Relaxed structures: P4/mmm TiAlN2(001) [rock salt (100)] on Pm-3n Nb3Sn(100)

13 cells of TiAlN2(001) on 4 of Nb3Sn(100), with [2-30] along [010]; the film is strained by +0.4% and +0.4% in the plane and +0.0% along its normal. The learned potential PET-MAD placed the film on the substrate, for up to three pairs of terminations. DFT then relaxed up to 6 Å on each side of the interface, with the rest of the substrate held and the rest of the film rigid, and the same atoms of each slab alone.

The interface (39 Al, 78 N, 60 Nb, 20 Sn and 39 Ti atoms), relaxed in r2SCAN+rVV10:
236
Lattice="10.5823 0 0 0 10.5823 0 0 0 38.4" pbc="T T F"
Sn 2.641 2.638 7.056
Sn 7.932 2.638 7.056
Sn 2.641 7.929 7.056
Sn 7.932 7.929 7.056
Nb 1.244 5.28 7.355
Nb 4.038 5.284 7.364
Nb 6.535 5.28 7.355
Nb 9.329 5.284 7.364
Nb 1.244 10.572 7.355
Nb 4.038 10.575 7.364
Nb 6.535 10.572 7.355
Nb 9.329 10.575 7.364
Nb 5.286 2.642 8.384
Nb 10.578 2.642 8.384
Nb 5.286 7.933 8.384
Nb 10.578 7.933 8.384
Nb 2.644 1.316 9.756
Nb 7.935 1.316 9.756
Nb 2.643 3.971 9.75
Nb 7.934 3.971 9.75
Nb 2.644 6.607 9.756
Nb 7.935 6.607 9.756
Nb 2.643 9.263 9.75
Nb 7.934 9.263 9.75
Sn 0 5.288 9.899
Sn 5.291 5.288 9.899
Sn 0 10.58 9.899
Sn 5.291 10.58 9.899
Nb 5.288 2.642 11.107
Nb 10.579 2.642 11.107
Nb 5.288 7.934 11.107
Nb 10.579 7.934 11.107
Nb 1.323 0 12.441
Nb 3.968 0 12.441
Nb 6.614 0 12.441
Nb 9.259 0 12.441
Sn 2.646 2.646 12.441
Sn 7.937 2.646 12.441
Nb 1.323 5.291 12.441
Nb 3.968 5.291 12.441
Nb 6.614 5.291 12.441
Nb 9.259 5.291 12.441
Sn 2.646 7.937 12.441
Sn 7.937 7.937 12.441
Nb 5.296 7.917 13.745
Nb 5.309 2.632 13.772
Nb 10.579 2.667 13.79
Nb 10.581 7.944 13.777
Sn 5.258 5.263 15.043
Sn 5.286 10.558 15.005
Sn 0.003 0.032 15.074
Nb 7.91 1.329 15.083
Nb 2.653 1.379 15.14
Nb 7.951 3.938 15.106
Sn 10.556 5.278 15.104
Nb 2.64 6.602 15.106
Nb 7.922 6.603 15.067
Nb 2.635 9.248 15.117
Nb 7.926 9.246 15.062
Nb 2.624 3.965 15.179
Nb 10.58 7.922 16.311
Nb 5.257 2.641 16.392
Nb 10.569 2.657 16.442
Nb 5.258 7.856 16.362
Nb 6.678 10.453 17.53
Nb 3.799 10.578 17.469
Nb 6.559 5.256 17.567
Nb 9.357 0.039 17.692
Nb 1.367 5.314 17.692
Sn 7.88 7.885 17.705
Sn 7.863 2.618 17.786
Nb 9.274 5.332 17.829
Sn 2.631 7.912 17.819
Sn 2.659 2.698 17.931
Nb 4.248 5.219 18.417
Nb 1.237 0.135 18.46
Nb 10.488 8.15 18.813
Nb 5.321 1.497 18.925
Nb 5.25 8.372 19.011
Nb 10.468 3.103 19.055
Ti 6.614 5.554 20.548
Ti 7.556 1.467 20.623
Ti 2.501 4.596 20.623
Ti 8.281 7.955 20.606
Ti 3.452 0.55 20.718
Ti 0.154 6.182 20.676
Ti 1.824 8.695 20.706
Ti 9.916 10.403 20.706
N 4.575 5.074 20.85
N 1.411 0.158 20.876
Ti 5.007 3.1 20.879
Ti 4.109 7.012 20.93
N 9.556 1.87 20.998
Ti 1.095 2.133 21.047
Ti 8.963 3.955 20.995
N 0.526 4.192 21.024
N 8.635 5.916 21.012
N 6.234 7.546 20.952
N 10.334 8.302 20.965
N 3.867 9.111 20.961
Ti 5.978 9.709 20.976
N 5.481 1.069 21.081
N 3.006 2.613 21.143
N 7.047 3.513 21.094
N 2.152 6.635 21.089
N 7.938 10.013 21.069
Al 6.278 7.506 22.923
Al 10.323 8.307 22.899
Al 1.387 0.125 22.975
N 3.412 0.562 23.039
Al 5.466 1.043 23.012
Al 9.494 1.811 22.972
Al 7.044 3.479 23.015
Al 0.556 4.281 22.991
Al 4.614 5.081 22.979
Al 8.666 5.949 22.974
N 0.123 6.29 23.043
Al 2.136 6.672 22.996
N 4.234 7.09 23.048
N 8.294 7.933 23.025
N 1.777 8.739 23.012
Al 3.818 9.141 22.952
Al 7.944 9.97 22.997
N 9.961 10.359 23.023
N 7.497 1.432 23.057
N 0.954 2.192 23.099
Al 3.021 2.643 23.051
N 5.031 3.076 23.07
N 9.112 3.868 23.082
N 2.59 4.661 23.066
N 6.62 5.51 23.061
N 5.85 9.549 23.072
Ti 3.406 0.577 25.096
N 5.444 1.011 25.137
Ti 7.488 1.414 25.099
Ti 0.958 2.213 25.109
N 3.001 2.627 25.142
Ti 5.037 3.054 25.124
N 7.068 3.457 25.147
Ti 9.104 3.862 25.105
Ti 2.587 4.674 25.108
Ti 6.652 5.504 25.105
N 8.688 5.897 25.143
Ti 0.138 6.301 25.103
N 2.179 6.704 25.131
Ti 4.224 7.112 25.1
Ti 8.292 7.927 25.104
Ti 1.775 8.736 25.098
N 3.813 9.138 25.146
Ti 5.852 9.549 25.094
N 7.893 9.963 25.131
Ti 9.932 10.359 25.102
N 1.378 0.181 25.151
N 9.512 1.817 25.155
N 0.557 4.262 25.15
N 4.621 5.08 25.163
N 6.258 7.524 25.163
N 10.326 8.33 25.155
Al 1.371 0.192 27.207
N 3.406 0.599 27.207
Al 5.441 1.006 27.207
N 7.476 1.413 27.207
Al 9.511 1.82 27.207
N 0.964 2.227 27.207
Al 2.999 2.634 27.207
N 5.034 3.041 27.207
Al 7.069 3.448 27.207
N 9.104 3.855 27.207
Al 0.557 4.262 27.207
N 2.592 4.669 27.207
Al 4.627 5.076 27.207
N 6.662 5.483 27.207
Al 8.697 5.89 27.207
N 0.15 6.297 27.207
Al 2.185 6.704 27.207
N 4.22 7.111 27.207
Al 6.255 7.518 27.207
N 8.29 7.925 27.207
Al 10.325 8.332 27.207
N 1.778 8.739 27.207
Al 3.813 9.146 27.207
N 5.848 9.553 27.207
Al 7.883 9.96 27.207
N 9.918 10.367 27.207
N 1.371 0.192 29.278
Ti 3.406 0.599 29.285
N 5.441 1.006 29.278
Ti 7.477 1.413 29.285
N 9.511 1.82 29.278
Ti 0.964 2.227 29.285
N 2.999 2.634 29.278
Ti 5.035 3.041 29.285
N 7.069 3.448 29.278
Ti 9.105 3.855 29.285
N 0.557 4.262 29.278
Ti 2.592 4.669 29.285
N 4.627 5.076 29.278
Ti 6.663 5.483 29.285
N 8.697 5.89 29.278
Ti 0.15 6.297 29.285
N 2.185 6.704 29.278
Ti 4.221 7.111 29.285
N 6.255 7.518 29.278
Ti 8.291 7.925 29.285
N 10.325 8.332 29.278
Ti 1.778 8.739 29.285
N 3.813 9.146 29.278
Ti 5.849 9.553 29.285
N 7.883 9.96 29.278
Ti 9.919 10.367 29.285
Al 1.373 0.195 31.349
Al 5.443 1.009 31.349
Al 9.513 1.823 31.349
Al 3 2.637 31.349
Al 7.071 3.451 31.349
Al 0.558 4.265 31.349
Al 4.629 5.079 31.349
Al 8.699 5.893 31.349
Al 2.187 6.707 31.349
Al 6.257 7.521 31.349
Al 10.327 8.335 31.349
Al 3.815 9.149 31.349
Al 7.885 9.963 31.349
N 3.402 0.601 31.436
N 7.472 1.415 31.436
N 0.96 2.229 31.436
N 5.03 3.043 31.436
N 9.1 3.857 31.436
N 2.588 4.671 31.436
N 6.658 5.485 31.436
N 0.146 6.299 31.436
N 4.216 7.113 31.436
N 8.286 7.927 31.436
N 1.774 8.741 31.436
N 5.844 9.555 31.436
N 9.914 10.369 31.436

The strained slab of P4/mmm TiAlN2(001) [rock salt (100)] alone (39 Al, 78 N and 39 Ti atoms), relaxed in r2SCAN+rVV10:
156
Lattice="10.5823 0 0 0 10.5823 0 0 0 24" pbc="T T F"
N 1.364 0.182 6.747
N 5.434 0.996 6.747
N 9.504 1.81 6.747
N 2.992 2.624 6.746
N 7.062 3.438 6.747
N 0.55 4.252 6.747
N 4.62 5.066 6.747
N 8.69 5.88 6.747
N 2.178 6.694 6.747
N 6.248 7.508 6.747
N 10.318 8.322 6.747
N 3.806 9.136 6.747
N 7.876 9.951 6.747
Ti 3.399 0.589 6.789
Ti 7.469 1.403 6.789
Ti 0.957 2.217 6.789
Ti 5.027 3.031 6.789
Ti 9.097 3.845 6.789
Ti 2.584 4.659 6.789
Ti 6.655 5.473 6.789
Ti 0.142 6.287 6.789
Ti 4.213 7.101 6.789
Ti 8.283 7.915 6.789
Ti 1.771 8.729 6.789
Ti 5.841 9.543 6.789
Ti 9.911 10.357 6.789
Al 1.364 0.182 8.827
N 3.399 0.589 8.811
Al 5.434 0.996 8.828
N 7.469 1.403 8.811
Al 9.504 1.81 8.827
N 0.957 2.217 8.811
Al 2.992 2.624 8.827
N 5.027 3.031 8.811
Al 7.062 3.438 8.827
N 9.097 3.845 8.811
Al 0.55 4.252 8.828
N 2.584 4.659 8.811
Al 4.62 5.066 8.827
N 6.655 5.473 8.811
Al 8.69 5.88 8.827
N 0.142 6.287 8.811
Al 2.178 6.694 8.827
N 4.213 7.101 8.811
Al 6.248 7.508 8.827
N 8.283 7.915 8.811
Al 10.318 8.322 8.827
N 1.771 8.73 8.811
Al 3.806 9.136 8.827
N 5.841 9.544 8.811
Al 7.876 9.95 8.827
N 9.911 10.357 8.811
N 1.364 0.182 10.893
Ti 3.399 0.589 10.905
N 5.434 0.996 10.893
Ti 7.469 1.403 10.905
N 9.504 1.81 10.893
Ti 0.957 2.217 10.905
N 2.992 2.624 10.893
Ti 5.027 3.031 10.905
N 7.062 3.438 10.893
Ti 9.097 3.845 10.905
N 0.55 4.252 10.893
Ti 2.585 4.659 10.905
N 4.62 5.066 10.893
Ti 6.655 5.473 10.905
N 8.69 5.88 10.893
Ti 0.143 6.287 10.905
N 2.178 6.694 10.893
Ti 4.213 7.101 10.905
N 6.248 7.508 10.893
Ti 8.283 7.915 10.905
N 10.318 8.322 10.893
Ti 1.771 8.729 10.905
N 3.806 9.136 10.893
Ti 5.841 9.543 10.905
N 7.876 9.95 10.893
Ti 9.911 10.357 10.905
Al 1.364 0.182 12.985
N 3.399 0.589 12.985
Al 5.434 0.996 12.985
N 7.469 1.403 12.985
Al 9.504 1.81 12.985
N 0.957 2.217 12.985
Al 2.992 2.624 12.985
N 5.027 3.031 12.985
Al 7.062 3.438 12.985
N 9.097 3.845 12.985
Al 0.55 4.252 12.985
N 2.585 4.659 12.985
Al 4.62 5.066 12.985
N 6.655 5.473 12.985
Al 8.69 5.88 12.985
N 0.143 6.287 12.985
Al 2.178 6.694 12.985
N 4.213 7.101 12.985
Al 6.248 7.508 12.985
N 8.283 7.915 12.985
Al 10.318 8.322 12.985
N 1.771 8.729 12.985
Al 3.806 9.136 12.985
N 5.841 9.543 12.985
Al 7.876 9.95 12.985
N 9.911 10.357 12.985
N 1.364 0.182 15.056
Ti 3.399 0.589 15.063
N 5.434 0.996 15.056
Ti 7.469 1.403 15.063
N 9.504 1.81 15.056
Ti 0.957 2.217 15.063
N 2.992 2.624 15.056
Ti 5.027 3.031 15.063
N 7.062 3.438 15.056
Ti 9.098 3.845 15.063
N 0.55 4.252 15.056
Ti 2.585 4.659 15.063
N 4.62 5.066 15.056
Ti 6.655 5.473 15.063
N 8.69 5.88 15.056
Ti 0.143 6.287 15.063
N 2.178 6.694 15.056
Ti 4.213 7.101 15.063
N 6.248 7.508 15.056
Ti 8.284 7.915 15.063
N 10.318 8.322 15.056
Ti 1.771 8.729 15.063
N 3.806 9.136 15.056
Ti 5.841 9.543 15.063
N 7.876 9.95 15.056
Ti 9.912 10.357 15.063
Al 1.365 0.185 17.128
Al 5.435 0.999 17.128
Al 9.505 1.813 17.128
Al 2.993 2.627 17.128
Al 7.064 3.441 17.128
Al 0.551 4.255 17.128
Al 4.621 5.069 17.128
Al 8.691 5.883 17.128
Al 2.179 6.697 17.128
Al 6.249 7.511 17.128
Al 10.32 8.325 17.128
Al 3.807 9.139 17.128
Al 7.878 9.953 17.128
N 3.394 0.59 17.215
N 7.465 1.404 17.215
N 0.952 2.218 17.215
N 5.022 3.032 17.215
N 9.093 3.846 17.215
N 2.58 4.66 17.215
N 6.651 5.474 17.215
N 0.138 6.288 17.215
N 4.208 7.103 17.215
N 8.279 7.917 17.215
N 1.766 8.731 17.215
N 5.837 9.545 17.215
N 9.907 10.359 17.215

The interface (39 Al, 78 N, 60 Nb, 20 Sn and 39 Ti atoms), relaxed in r2SCAN+rVV10:
236
Lattice="10.5823 0 0 0 10.5823 0 0 0 38.4" pbc="T T F"
Nb 5.271 2.636 6.896
Nb 10.562 2.636 6.896
Nb 5.271 7.927 6.896
Nb 10.562 7.927 6.896
Sn 5.289 5.283 7.882
Sn 10.58 5.283 7.882
Sn 5.289 10.574 7.882
Sn 10.58 10.574 7.882
Nb 2.643 1.393 8.166
Nb 7.934 1.393 8.166
Nb 2.644 3.886 8.154
Nb 7.935 3.886 8.154
Nb 2.643 6.684 8.166
Nb 7.934 6.684 8.166
Nb 2.644 9.177 8.154
Nb 7.935 9.177 8.154
Nb 0.001 2.639 9.333
Nb 5.293 2.639 9.333
Nb 0.001 7.93 9.333
Nb 5.293 7.93 9.333
Nb 1.323 5.288 10.658
Nb 3.969 5.29 10.658
Nb 6.614 5.288 10.658
Nb 9.26 5.29 10.658
Nb 1.323 10.58 10.658
Nb 3.969 10.581 10.658
Nb 6.614 10.58 10.658
Nb 9.26 10.581 10.658
Sn 2.648 2.644 10.774
Sn 7.939 2.644 10.774
Sn 2.648 7.935 10.774
Sn 7.939 7.935 10.774
Nb 0 2.646 12.027
Nb 5.291 2.646 12.027
Nb 0 7.937 12.027
Nb 5.291 7.937 12.027
Sn 0 0 13.349
Sn 5.291 0 13.349
Nb 2.646 1.323 13.349
Nb 7.937 1.323 13.349
Nb 2.646 3.968 13.349
Nb 7.937 3.968 13.349
Sn 0 5.291 13.349
Sn 5.291 5.291 13.349
Nb 2.646 6.614 13.349
Nb 7.937 6.614 13.349
Nb 2.646 9.259 13.349
Nb 7.937 9.259 13.349
Nb 5.274 2.615 14.734
Nb 0.016 2.677 14.734
Nb 5.268 7.923 14.664
Nb 0.022 7.951 14.664
Nb 3.894 0.019 15.913
Nb 9.209 0.022 15.903
Nb 1.395 5.273 15.914
Nb 6.662 5.269 15.905
Sn 7.936 7.936 15.855
Nb 1.237 0.035 16.013
Nb 6.528 0.006 15.986
Nb 4.053 5.256 16.013
Nb 9.343 5.285 15.986
Sn 2.644 2.646 16.084
Sn 7.936 2.645 16.086
Sn 2.644 7.937 16.071
Nb 5.449 7.69 17.373
Nb 10.421 8.185 17.373
Nb 5.192 2.398 17.559
Nb 0.096 2.895 17.559
Nb 8.033 6.686 18.431
Nb 7.835 9.19 18.431
Sn 10.294 0.287 18.519
Sn 5.573 5.007 18.52
Sn 0.221 5.666 18.481
Sn 5.065 10.208 18.481
Nb 2.658 1.216 18.736
Nb 2.628 4.077 18.736
Nb 7.499 1.332 18.817
Nb 8.368 3.96 18.817
Nb 3.387 6.852 18.845
Nb 1.899 9.023 18.845
N 7.933 7.937 20.349
Ti 5.898 7.508 20.489
Ti 9.967 8.367 20.489
Ti 5.075 1.093 20.881
Ti 9.202 1.803 20.909
Ti 6.663 3.489 20.909
Ti 0.207 4.199 20.881
Ti 1.769 6.679 20.886
Ti 3.514 9.196 20.887
Ti 8.332 5.922 21.029
N 3.856 7.096 21.043
N 1.426 8.779 21.042
Ti 7.533 9.953 21.029
Ti 1 0.243 21.061
N 3.055 0.66 21.112
N 7.142 1.391 21.067
Ti 2.641 2.646 21.095
N 8.723 3.902 21.067
N 2.228 4.632 21.112
Ti 4.283 5.05 21.061
N 10.338 6.368 21.226
N 5.527 9.507 21.226
N 0.581 2.244 21.296
N 4.702 3.049 21.296
N 6.294 5.575 21.295
N 9.571 10.3 21.296
Al 3.877 7.149 23.029
Al 1.405 8.726 23.029
Al 3.075 0.591 23.126
Al 7.127 1.435 23.077
Al 8.737 3.858 23.077
Al 2.207 4.702 23.126
Al 10.361 6.359 23.118
Al 5.503 9.516 23.119
N 1.054 0.17 23.208
N 5.109 0.997 23.185
N 9.114 1.84 23.186
Al 0.573 2.248 23.195
N 2.641 2.647 23.235
Al 4.709 3.045 23.195
N 6.75 3.452 23.186
N 0.173 4.296 23.185
N 4.228 5.122 23.208
Al 6.3 5.567 23.17
N 8.328 5.958 23.207
N 1.844 6.732 23.157
N 3.438 9.143 23.157
N 7.536 9.917 23.207
Al 9.564 10.307 23.17
N 5.916 7.548 23.25
Al 7.932 7.938 23.337
N 9.948 8.327 23.25
Ti 1.024 0.187 25.245
Ti 5.091 1.006 25.244
Ti 9.138 1.839 25.244
Ti 6.726 3.453 25.244
Ti 0.19 4.287 25.244
Ti 4.257 5.106 25.245
Ti 1.834 6.726 25.247
Ti 3.448 9.148 25.247
N 3.056 0.608 25.291
N 7.115 1.426 25.306
N 0.6 2.236 25.28
Ti 2.641 2.646 25.254
N 4.681 3.057 25.28
N 8.749 3.867 25.306
N 2.226 4.685 25.291
N 6.301 5.496 25.294
Ti 8.347 5.877 25.274
N 10.379 6.311 25.307
N 3.856 7.128 25.318
Ti 5.864 7.535 25.274
N 7.932 7.938 25.33
Ti 10 8.34 25.274
N 1.425 8.747 25.318
N 5.485 9.564 25.307
Ti 7.517 9.998 25.274
N 9.563 10.379 25.294
N 1.013 0.204 27.359
Al 3.048 0.611 27.359
N 5.083 1.018 27.359
Al 7.118 1.425 27.359
N 9.153 1.832 27.359
Al 0.606 2.239 27.359
N 2.641 2.646 27.359
Al 4.676 3.053 27.359
N 6.711 3.46 27.359
Al 8.746 3.867 27.359
N 0.199 4.274 27.359
Al 2.234 4.681 27.359
N 4.269 5.088 27.359
Al 6.304 5.495 27.359
N 8.339 5.902 27.359
Al 10.374 6.309 27.359
N 1.827 6.716 27.359
Al 3.862 7.123 27.359
N 5.897 7.53 27.359
Al 7.932 7.938 27.359
N 9.967 8.345 27.359
Al 1.42 8.752 27.359
N 3.455 9.159 27.359
Al 5.49 9.566 27.359
N 7.525 9.973 27.359
Al 9.56 10.38 27.359
Ti 1.013 0.204 29.437
N 3.047 0.611 29.431
Ti 5.083 1.018 29.437
N 7.118 1.425 29.431
Ti 9.153 1.832 29.437
N 0.605 2.239 29.431
Ti 2.641 2.646 29.437
N 4.676 3.053 29.431
Ti 6.711 3.46 29.437
N 8.746 3.867 29.431
Ti 0.199 4.274 29.437
N 2.233 4.681 29.431
Ti 4.269 5.088 29.437
N 6.304 5.495 29.431
Ti 8.339 5.902 29.437
N 10.374 6.309 29.431
Ti 1.827 6.716 29.437
N 3.861 7.123 29.431
Ti 5.897 7.53 29.437
N 7.932 7.937 29.431
Ti 9.967 8.344 29.437
N 1.419 8.751 29.431
Ti 3.455 9.158 29.437
N 5.489 9.565 29.431
Ti 7.525 9.972 29.437
N 9.56 10.379 29.431
Al 3.049 0.614 31.502
Al 7.119 1.428 31.502
Al 0.607 2.242 31.502
Al 4.677 3.056 31.502
Al 8.747 3.87 31.502
Al 2.235 4.684 31.502
Al 6.305 5.498 31.502
Al 10.375 6.312 31.502
Al 3.863 7.126 31.502
Al 7.933 7.94 31.502
Al 1.421 8.754 31.502
Al 5.491 9.568 31.502
Al 9.561 10.382 31.502
N 1.008 0.206 31.589
N 5.078 1.02 31.589
N 9.148 1.834 31.589
N 2.636 2.648 31.589
N 6.706 3.462 31.589
N 0.194 4.276 31.589
N 4.264 5.09 31.589
N 8.334 5.904 31.589
N 1.822 6.718 31.589
N 5.892 7.532 31.589
N 9.963 8.346 31.589
N 3.45 9.16 31.589
N 7.52 9.974 31.589

The interface (39 Al, 78 N, 60 Nb, 20 Sn and 39 Ti atoms), relaxed in r2SCAN+rVV10:
236
Lattice="10.5823 0 0 0 10.5823 0 0 0 38.4" pbc="T T F"
Sn 2.641 2.638 7.071
Sn 7.932 2.638 7.071
Sn 2.641 7.929 7.071
Sn 7.932 7.929 7.071
Nb 1.244 5.28 7.371
Nb 4.038 5.284 7.379
Nb 6.535 5.28 7.371
Nb 9.329 5.284 7.379
Nb 1.244 10.572 7.371
Nb 4.038 10.575 7.379
Nb 6.535 10.572 7.371
Nb 9.329 10.575 7.379
Nb 5.286 2.642 8.399
Nb 10.578 2.642 8.399
Nb 5.286 7.933 8.399
Nb 10.578 7.933 8.399
Nb 2.644 1.316 9.771
Nb 7.935 1.316 9.771
Nb 2.643 3.971 9.766
Nb 7.934 3.971 9.766
Nb 2.644 6.607 9.771
Nb 7.935 6.607 9.771
Nb 2.643 9.263 9.766
Nb 7.934 9.263 9.766
Sn 0 5.288 9.915
Sn 5.291 5.288 9.915
Sn 0 10.58 9.915
Sn 5.291 10.58 9.915
Nb 5.288 2.642 11.122
Nb 10.579 2.642 11.122
Nb 5.288 7.934 11.122
Nb 10.579 7.934 11.122
Nb 1.323 0 12.457
Nb 3.968 0 12.457
Nb 6.614 0 12.457
Nb 9.259 0 12.457
Sn 2.646 2.646 12.457
Sn 7.937 2.646 12.457
Nb 1.323 5.291 12.457
Nb 3.968 5.291 12.457
Nb 6.614 5.291 12.457
Nb 9.259 5.291 12.457
Sn 2.646 7.937 12.457
Sn 7.937 7.937 12.457
Nb 10.577 2.618 13.795
Nb 5.286 2.655 13.779
Nb 5.284 7.935 13.804
Nb 10.571 7.915 13.798
Nb 7.946 3.972 15.03
Nb 2.665 1.324 15.133
Nb 7.991 1.298 15.076
Nb 2.66 3.935 15.141
Sn 0.008 5.257 15.053
Sn 5.31 5.304 15.104
Nb 2.633 6.583 15.069
Nb 7.956 6.636 15.109
Nb 2.685 9.221 15.11
Nb 7.948 9.23 15.134
Sn 0.031 10.547 15.055
Sn 5.313 10.574 15.097
Nb 5.217 2.635 16.407
Nb 10.535 2.534 16.512
Nb 5.282 7.947 16.512
Nb 0.021 7.953 16.493
Sn 7.81 2.75 17.6
Nb 1.318 5.149 17.646
Nb 9.207 5.309 17.587
Nb 4.074 5.203 17.707
Sn 2.663 7.816 17.707
Nb 1.333 10.481 17.669
Nb 4.05 10.509 17.742
Nb 9.31 10.541 17.669
Sn 7.914 7.884 17.805
Nb 6.671 10.553 17.759
Sn 2.586 2.554 17.892
Nb 6.603 5.332 18.627
Nb 5.25 2.77 19.022
Nb 0.291 6.918 19.098
Nb 10.173 3.12 19.223
Nb 5.15 8.197 19.178
Al 8.305 1.255 19.798
Al 0.353 0.686 20.184
Al 2.704 9.845 20.166
Al 8.079 9.277 20.388
Al 5.527 0.297 20.467
Al 4.572 5.039 20.648
Al 8.804 5.727 20.629
N 1.13 2.307 21.029
Al 3.11 2.514 21.025
N 6.848 5.352 21.021
N 3.706 0.61 21.128
N 7.102 1.462 21.142
N 5.011 3.202 21.116
Al 7.105 3.433 21.108
N 9.209 3.864 21.104
Al 0.835 4.33 21.149
N 4.409 6.908 21.141
N 6.226 9.205 21.052
N 9.777 10.067 21.146
N 2.709 4.677 21.226
N 0.317 6.249 21.185
Al 2.434 6.665 21.156
Al 6.463 7.23 21.207
N 8.482 7.605 21.195
N 1.812 8.495 21.162
Al 10.431 8.247 21.32
Ti 3.565 0.46 23.034
Ti 7.54 1.265 23.032
Ti 1.042 2.057 23.017
Ti 9.216 3.739 23.036
Ti 5.121 2.956 23.089
Ti 4.369 7.008 23.123
Ti 1.959 8.717 23.108
Ti 5.978 9.445 23.068
Ti 9.967 10.329 23.083
N 3.096 2.517 23.225
N 7.173 3.328 23.228
N 0.687 4.154 23.231
Ti 2.775 4.573 23.206
Ti 6.791 5.346 23.212
Ti 0.219 6.163 23.207
N 6.389 7.386 23.239
Ti 8.403 7.776 23.226
N 1.478 0.093 23.319
N 9.595 1.711 23.318
N 2.325 6.618 23.285
N 10.445 8.24 23.292
N 5.552 0.883 23.386
N 4.747 4.968 23.407
N 8.817 5.754 23.397
N 3.954 9.043 23.355
N 7.976 9.856 23.385
Al 1.484 0.101 25.285
Al 5.549 0.897 25.303
N 7.582 1.323 25.349
Al 9.615 1.718 25.281
N 1.082 2.13 25.32
Al 3.107 2.493 25.27
N 5.144 2.929 25.338
Al 7.189 3.303 25.275
N 9.223 3.735 25.342
Al 0.673 4.118 25.272
N 2.688 4.551 25.347
Al 4.75 4.955 25.337
N 6.78 5.363 25.342
Al 8.816 5.75 25.336
N 0.285 6.188 25.338
Al 2.308 6.621 25.283
Al 6.358 7.421 25.311
Al 10.455 8.255 25.285
N 1.89 8.629 25.34
Al 3.94 9.054 25.305
N 5.967 9.417 25.349
Al 7.985 9.873 25.312
N 10.034 10.255 25.346
N 3.508 0.503 25.356
N 4.348 7.006 25.353
N 8.399 7.805 25.355
N 1.485 0.083 27.416
Ti 3.52 0.49 27.416
N 5.555 0.897 27.416
Ti 7.59 1.304 27.416
N 9.625 1.711 27.416
Ti 1.078 2.118 27.416
N 3.113 2.525 27.416
Ti 5.148 2.932 27.416
N 7.183 3.339 27.416
Ti 9.218 3.746 27.416
N 0.671 4.153 27.416
Ti 2.706 4.56 27.416
N 4.741 4.967 27.416
Ti 6.776 5.374 27.416
N 8.811 5.781 27.416
Ti 0.264 6.188 27.416
N 2.299 6.595 27.416
Ti 4.334 7.002 27.416
N 6.369 7.409 27.416
Ti 8.404 7.816 27.416
N 10.439 8.223 27.416
Ti 1.892 8.63 27.416
N 3.927 9.037 27.416
Ti 5.962 9.444 27.416
N 7.997 9.851 27.416
Ti 10.032 10.258 27.416
Al 1.486 0.083 29.49
N 3.519 0.49 29.49
Al 5.556 0.897 29.49
N 7.589 1.304 29.49
Al 9.626 1.711 29.49
N 1.077 2.118 29.49
Al 3.114 2.525 29.49
N 5.147 2.932 29.49
Al 7.184 3.339 29.49
N 9.217 3.746 29.49
Al 0.672 4.153 29.49
N 2.705 4.56 29.49
Al 4.742 4.967 29.49
N 6.775 5.374 29.49
Al 8.812 5.781 29.49
N 0.263 6.188 29.49
Al 2.3 6.595 29.49
N 4.333 7.002 29.49
Al 6.37 7.409 29.49
N 8.403 7.816 29.49
Al 10.44 8.223 29.49
N 1.891 8.63 29.49
Al 3.928 9.037 29.49
N 5.961 9.444 29.49
Al 7.998 9.851 29.49
N 10.031 10.258 29.49
N 1.481 0.082 31.538
Ti 3.516 0.488 31.492
N 5.551 0.896 31.538
Ti 7.586 1.302 31.492
N 9.621 1.71 31.538
Ti 1.074 2.116 31.492
N 3.109 2.524 31.538
Ti 5.144 2.93 31.492
N 7.179 3.338 31.538
Ti 9.214 3.744 31.492
N 0.667 4.152 31.538
Ti 2.702 4.559 31.492
N 4.737 4.966 31.538
Ti 6.772 5.372 31.492
N 8.807 5.78 31.538
Ti 0.26 6.186 31.492
N 2.295 6.594 31.538
Ti 4.33 7 31.492
N 6.365 7.408 31.538
Ti 8.4 7.815 31.492
N 10.435 8.222 31.538
Ti 1.888 8.629 31.492
N 3.923 9.036 31.538
Ti 5.958 9.443 31.492
N 7.993 9.85 31.538
Ti 10.028 10.257 31.492
